Relaxed point defects in MoTa2N3 (P-62m)

Each is one defect in a periodic cell, named by the atoms that it adds and removes. Nearby atoms may have rearranged, and its site needn't be the most stable one. Unless it was free, the lattice is the bulk crystal's, which may come from another functional.

One interstitial H atom (HMo6N18Ta12), relaxed in r2SCAN with the lattice free:
37
Lattice="2.5321 -4.3948 11.4522 -0.0014 -0.0024 -17.1788 5.0748 0.0093 22.9055" pbc="T T T"
Mo 0.028 -0.013 -11.513
Mo 0.03 -0.009 -8.636
N 1.701 -2.924 -7.198
N 1.752 -0.013 -7.197
Mo 0.027 -0.015 -5.768
N 1.673 -2.9 -4.37
N 1.746 -0.013 -4.337
Ta 2.546 -1.429 -2.905
Mo 0.021 -0.025 -2.898
N 1.743 -0.012 -1.472
N 1.672 -2.902 -1.441
Ta 2.56 -1.48 -0.045
Mo 0.027 -0.015 -0.016
N 1.696 -2.912 1.39
N 1.778 -0.025 1.357
Ta 2.564 -1.483 2.821
N 1.697 -2.914 4.255
N 4.233 -1.509 4.255
N 1.777 -0.026 4.285
Ta 2.559 -1.48 5.684
N 1.7 -2.919 7.116
N 4.216 -1.539 7.12
N 1.756 -0.011 7.117
Ta 5.092 -2.948 8.55
Ta 2.557 -1.485 8.55
Mo 5.035 -0.119 8.536
N 4.218 -1.536 9.979
Ta 5.099 -2.943 11.414
Ta 2.559 -1.476 11.414
N 4.258 -1.467 12.816
H 3.379 -2.989 14.264
Ta 5.148 -2.928 14.274
N 4.257 -1.468 15.725
Ta 5.096 -2.941 17.134
N 4.235 -1.506 18.569
Ta 5.092 -2.939 19.999
Ta 5.096 -2.942 22.863
